Relaxed structures: P63/mmc BN(0001) on P63/mmc LiNbO2(0001)

8 cells of BN(0001) on 6 of LiNbO2(0001), with [11-20] along [01-10]; the film is strained by +0.2% and +0.2% in the plane and +0.5% along its normal. The learned potential PET-MAD placed the film on the substrate, for up to three pairs of terminations. DFT then relaxed up to 6 Å on each side of the interface, with the rest of the substrate held and the rest of the film rigid, and the same atoms of each slab alone.

The strained slab of P63/mmc BN(0001) alone (48 B and 48 N atoms), relaxed in r2SCAN+rVV10:
96
Lattice="-4.3442 -2.5081 0 4.3442 -7.5244 0 0 0 30.24" pbc="T T F"
B 0.671 -9.632 6.78
N 1.394 -8.377 6.781
B 2.843 -8.378 6.781
N -0.778 -7.123 6.781
B 0.671 -7.123 6.78
N 3.567 -7.124 6.781
B -1.502 -5.869 6.781
N 1.394 -5.869 6.781
B 2.843 -5.869 6.78
N -0.778 -4.615 6.781
B 0.671 -4.615 6.781
N -2.95 -3.361 6.781
B -1.501 -3.361 6.781
N 1.394 -3.361 6.781
N -0.778 -2.107 6.781
B 0.671 -2.107 6.781
N 0.658 -9.625 10.12
B 1.382 -8.371 10.119
N 2.83 -8.371 10.12
B -0.79 -7.117 10.12
N 0.658 -7.117 10.12
B 3.554 -7.117 10.12
N -1.514 -5.863 10.12
B 1.382 -5.863 10.12
N 2.83 -5.863 10.12
B -0.79 -4.609 10.12
N 0.658 -4.609 10.12
B -2.962 -3.355 10.12
N -1.514 -3.355 10.12
B 1.382 -3.355 10.12
B -0.79 -2.101 10.12
N 0.658 -2.101 10.12
B 0.657 -9.62 13.491
N 1.381 -8.367 13.491
B 2.829 -8.367 13.491
N -0.791 -7.112 13.491
B 0.657 -7.112 13.491
N 3.553 -7.112 13.491
B -1.515 -5.858 13.491
N 1.381 -5.858 13.491
B 2.829 -5.858 13.491
N -0.791 -4.604 13.491
B 0.657 -4.604 13.491
N -2.963 -3.35 13.491
B -1.515 -3.35 13.491
N 1.381 -3.35 13.491
N -0.791 -2.096 13.491
B 0.657 -2.096 13.491
N 0.657 -9.62 16.744
B 1.381 -8.367 16.744
N 2.829 -8.367 16.744
B -0.791 -7.112 16.744
N 0.657 -7.112 16.744
B 3.553 -7.112 16.744
N -1.515 -5.858 16.744
B 1.381 -5.858 16.744
N 2.829 -5.858 16.744
B -0.791 -4.604 16.744
N 0.657 -4.604 16.744
B -2.963 -3.35 16.744
N -1.515 -3.35 16.744
B 1.381 -3.35 16.744
B -0.791 -2.096 16.744
N 0.657 -2.096 16.744
B 0.66 -9.63 20.103
N 1.384 -8.376 20.105
B 2.832 -8.376 20.103
N -0.788 -7.122 20.105
B 0.66 -7.122 20.103
N 3.556 -7.122 20.105
B -1.512 -5.868 20.103
N 1.384 -5.868 20.105
B 2.832 -5.868 20.103
N -0.788 -4.614 20.105
B 0.66 -4.614 20.103
N -2.961 -3.36 20.105
B -1.512 -3.36 20.103
N 1.384 -3.36 20.105
N -0.788 -2.106 20.105
B 0.66 -2.106 20.103
N 0.664 -9.628 23.459
B 1.389 -8.374 23.46
N 2.837 -8.374 23.459
B -0.783 -7.12 23.46
N 0.665 -7.12 23.459
B 3.561 -7.12 23.46
N -1.508 -5.866 23.459
B 1.389 -5.866 23.46
N 2.837 -5.866 23.459
B -0.783 -4.612 23.46
N 0.665 -4.612 23.459
B -2.956 -3.357 23.46
N -1.508 -3.358 23.459
B 1.389 -3.357 23.46
B -0.783 -2.103 23.46
N 0.664 -2.104 23.459
